Relaxed structures: P-3m1 HfS2(0001) on P63/mmc InSe(0001)

9 cells of HfS2(0001) on 7 of InSe(0001), with [2-1-10] along [5-4-10]; the film is strained by −2.2% and −2.2% in the plane and +1.8% along its normal. The learned potential PET-MAD placed the film on the substrate, for up to three pairs of terminations. DFT then relaxed up to 6 Å on each side of the interface, with the rest of the substrate held and the rest of the film rigid, and the same atoms of each slab alone.

The interface (36 Hf, 42 In, 72 S and 42 Se atoms), relaxed in r2SCAN+rVV10:
192
Lattice="-2.0128 10.4589 0 -8.0513 -6.9726 0 0 0 60.48" pbc="T T F"
Se -8.045 -4.643 7.06
Se -6.032 -1.156 7.06
Se -2.006 -1.156 7.06
Se -8.045 2.33 7.06
Se -4.019 2.33 7.06
Se -6.032 5.816 7.06
Se -2.006 5.816 7.06
In -8.045 -2.317 8.329
In -4.02 -2.317 8.329
In -6.033 1.17 8.329
In -2.007 1.17 8.329
In -8.045 4.656 8.329
In -4.02 4.656 8.329
In -2.007 8.142 8.329
In -8.051 -2.324 11.127
In -4.026 -2.324 11.127
In -6.038 1.162 11.127
In -2.013 1.162 11.127
In -8.051 4.648 11.127
In -4.026 4.648 11.127
In -2.013 8.135 11.127
Se -8.051 -4.648 12.395
Se -6.038 -1.162 12.395
Se -2.013 -1.162 12.395
Se -8.051 2.324 12.395
Se -4.026 2.324 12.395
Se -6.038 5.811 12.395
Se -2.013 5.811 12.395
Se -8.051 -2.324 15.524
Se -4.026 -2.324 15.524
Se -6.038 1.162 15.524
Se -2.013 1.162 15.524
Se -8.051 4.648 15.524
Se -4.026 4.648 15.524
Se -2.013 8.135 15.524
In -8.051 -4.648 16.791
In -6.038 -1.162 16.791
In -2.013 -1.162 16.791
In -8.051 2.324 16.791
In -4.026 2.324 16.791
In -6.038 5.811 16.791
In -2.013 5.811 16.791
In -8.051 -4.648 19.582
In -6.038 -1.162 19.582
In -2.013 -1.162 19.582
In -8.051 2.324 19.582
In -4.026 2.324 19.582
In -6.038 5.811 19.582
In -2.013 5.811 19.582
Se -8.051 -2.324 20.85
Se -4.026 -2.324 20.85
Se -6.038 1.162 20.85
Se -2.013 1.162 20.85
Se -8.051 4.648 20.85
Se -4.026 4.648 20.85
Se -2.013 8.135 20.85
Se -8.051 -4.648 23.979
Se -6.038 -1.162 23.979
Se -2.013 -1.162 23.979
Se -8.051 2.324 23.979
Se -4.026 2.324 23.979
Se -6.038 5.811 23.979
Se -2.013 5.811 23.979
In -8.053 -2.324 25.24
In -4.025 -2.326 25.242
In -6.041 1.161 25.24
In -2.012 1.164 25.239
In -8.051 4.649 25.248
In -4.025 4.65 25.242
In -2.011 8.134 25.24
In -8.061 -2.324 28.021
In -4.023 -2.338 28.026
In -6.055 1.154 28.023
In -2.01 1.171 28.02
In -8.052 4.648 28.04
In -4.027 4.657 28.026
In -2.003 8.128 28.021
Se -8.055 -4.638 29.294
Se -6.039 -1.177 29.278
Se -2.003 -1.159 29.265
Se -8.057 2.32 29.302
Se -4.041 2.323 29.266
Se -6.034 5.803 29.307
Se -2.014 5.812 29.299
S -8.051 -5.975 32.596
S -5.363 -3.634 32.583
S -8.711 -2.487 32.584
S -2.689 -1.31 32.624
S -6.019 -0.142 32.611
S -9.39 1.014 32.584
S -3.341 2.16 32.623
S -6.694 3.334 32.582
S -4.025 5.656 32.583
Hf -8.043 4.881 34.048
Hf -2.005 6.043 34.048
Hf -6.703 -2.089 34.063
Hf -4.019 0.235 34.105
Hf -7.374 1.399 34.064
Hf -1.33 2.556 34.078
Hf -4.687 3.721 34.068
Hf -5.363 7.205 34.07
Hf -2.678 9.526 34.077
S -7.364 -4.029 35.537
S -8.051 -0.539 35.53
S -8.71 2.95 35.537
S -2.672 4.117 35.537
S -6.037 5.268 35.536
S -3.345 7.582 35.538
S -4.699 -1.714 35.553
S -1.994 0.621 35.56
S -5.37 1.796 35.552
S -8.043 -5.963 38.534
S -5.36 -3.638 38.534
S -8.714 -2.476 38.534
S -2.676 -1.314 38.534
S -6.031 -0.152 38.534
S -9.385 1.01 38.534
S -3.347 2.172 38.534
S -6.702 3.334 38.534
S -4.018 5.658 38.534
Hf -6.702 -2.089 40.007
Hf -4.018 0.235 40.007
Hf -7.372 1.397 40.007
Hf -1.334 2.559 40.007
Hf -4.689 3.722 40.007
Hf -8.043 4.884 40.007
Hf -2.005 6.046 40.007
Hf -5.36 7.208 40.007
Hf -2.676 9.532 40.007
S -7.374 -4.026 41.481
S -4.69 -1.701 41.481
S -8.045 -0.539 41.481
S -2.006 0.623 41.481
S -5.361 1.785 41.481
S -8.716 2.947 41.481
S -2.677 4.109 41.481
S -6.032 5.271 41.481
S -3.348 7.596 41.481
S -8.043 -5.963 44.527
S -5.36 -3.638 44.527
S -8.714 -2.476 44.527
S -2.676 -1.314 44.527
S -6.031 -0.152 44.527
S -9.385 1.01 44.527
S -3.347 2.172 44.527
S -6.702 3.334 44.527
S -4.018 5.658 44.527
Hf -6.702 -2.089 46.001
Hf -4.018 0.235 46.001
Hf -7.372 1.397 46.001
Hf -1.334 2.559 46.001
Hf -4.689 3.722 46.001
Hf -8.043 4.884 46.001
Hf -2.005 6.046 46.001
Hf -5.36 7.208 46.001
Hf -2.676 9.532 46.001
S -7.374 -4.026 47.474
S -4.69 -1.701 47.474
S -8.045 -0.539 47.474
S -2.006 0.623 47.474
S -5.361 1.785 47.474
S -8.716 2.947 47.474
S -2.677 4.109 47.474
S -6.032 5.271 47.474
S -3.348 7.596 47.474
S -8.048 -5.961 50.486
S -5.364 -3.637 50.486
S -8.719 -2.475 50.486
S -2.68 -1.313 50.486
S -6.035 -0.151 50.486
S -9.39 1.012 50.486
S -3.351 2.174 50.486
S -6.706 3.336 50.486
S -4.022 5.66 50.486
Hf -6.708 -2.094 51.957
Hf -4.025 0.23 51.957
Hf -7.379 1.392 51.957
Hf -1.341 2.555 51.957
Hf -4.696 3.717 51.957
Hf -8.05 4.879 51.957
Hf -2.012 6.041 51.957
Hf -5.367 7.203 51.957
Hf -2.683 9.527 51.957
S -7.377 -4.025 53.431
S -4.693 -1.701 53.431
S -8.048 -0.539 53.431
S -2.009 0.623 53.431
S -5.364 1.786 53.431
S -8.719 2.948 53.431
S -2.68 4.11 53.431
S -6.035 5.272 53.431
S -3.351 7.596 53.431

The strained slab of P-3m1 HfS2(0001) alone (36 Hf and 72 S atoms), relaxed in r2SCAN+rVV10:
108
Lattice="-2.0128 10.4589 0 -8.0513 -6.9726 0 0 0 34.56" pbc="T T F"
S -8.045 -5.959 6.859
S -5.361 -3.636 6.861
S -8.715 -2.473 6.859
S -2.678 -1.312 6.859
S -6.032 -0.148 6.859
S -9.386 1.014 6.859
S -3.348 2.177 6.859
S -6.703 3.337 6.859
S -4.02 5.663 6.861
Hf -6.699 -2.089 8.333
Hf -4.016 0.237 8.33
Hf -7.37 1.399 8.335
Hf -1.332 2.561 8.332
Hf -4.687 3.724 8.335
Hf -8.041 4.884 8.335
Hf -2.002 6.048 8.332
Hf -5.358 7.209 8.336
Hf -2.674 9.534 8.333
S -7.376 -4.021 9.805
S -4.691 -1.695 9.804
S -8.046 -0.535 9.804
S -2.009 0.627 9.804
S -5.36 1.789 9.803
S -8.718 2.95 9.805
S -2.678 4.115 9.803
S -6.035 5.275 9.807
S -3.349 7.6 9.804
S -8.042 -5.96 12.804
S -5.358 -3.636 12.804
S -8.713 -2.474 12.804
S -2.674 -1.312 12.804
S -6.029 -0.149 12.804
S -9.384 1.013 12.804
S -3.345 2.175 12.804
S -6.7 3.337 12.804
S -4.016 5.661 12.804
Hf -6.7 -2.086 14.278
Hf -4.016 0.238 14.278
Hf -7.371 1.4 14.278
Hf -1.332 2.562 14.278
Hf -4.687 3.724 14.278
Hf -8.042 4.886 14.278
Hf -2.003 6.049 14.278
Hf -5.358 7.211 14.278
Hf -2.674 9.535 14.278
S -7.372 -4.023 15.751
S -4.688 -1.699 15.751
S -8.043 -0.536 15.751
S -2.004 0.626 15.751
S -5.359 1.788 15.751
S -8.714 2.95 15.751
S -2.675 4.112 15.751
S -6.03 5.274 15.751
S -3.346 7.598 15.751
S -8.042 -5.96 18.798
S -5.358 -3.636 18.798
S -8.713 -2.474 18.798
S -2.674 -1.312 18.798
S -6.029 -0.149 18.798
S -9.384 1.013 18.798
S -3.345 2.175 18.798
S -6.7 3.337 18.798
S -4.016 5.661 18.798
Hf -6.7 -2.086 20.271
Hf -4.016 0.238 20.271
Hf -7.371 1.4 20.271
Hf -1.332 2.562 20.271
Hf -4.687 3.724 20.271
Hf -8.042 4.886 20.271
Hf -2.003 6.049 20.271
Hf -5.358 7.211 20.271
Hf -2.674 9.535 20.271
S -7.372 -4.023 21.745
S -4.688 -1.699 21.745
S -8.043 -0.536 21.745
S -2.004 0.626 21.745
S -5.359 1.788 21.745
S -8.714 2.95 21.745
S -2.675 4.112 21.745
S -6.03 5.274 21.745
S -3.346 7.598 21.745
S -8.046 -5.958 24.757
S -5.363 -3.634 24.757
S -8.717 -2.472 24.757
S -2.679 -1.31 24.757
S -6.034 -0.148 24.757
S -9.388 1.014 24.757
S -3.35 2.176 24.757
S -6.704 3.338 24.757
S -4.021 5.663 24.757
Hf -6.707 -2.091 26.228
Hf -4.023 0.233 26.228
Hf -7.378 1.395 26.228
Hf -1.339 2.557 26.228
Hf -4.694 3.719 26.228
Hf -8.049 4.882 26.228
Hf -2.01 6.044 26.228
Hf -5.365 7.206 26.228
Hf -2.681 9.53 26.228
S -7.375 -4.022 27.701
S -4.691 -1.698 27.701
S -8.046 -0.536 27.701
S -2.008 0.626 27.701
S -5.362 1.788 27.701
S -8.717 2.95 27.701
S -2.679 4.113 27.701
S -6.033 5.275 27.701
S -3.35 7.599 27.701
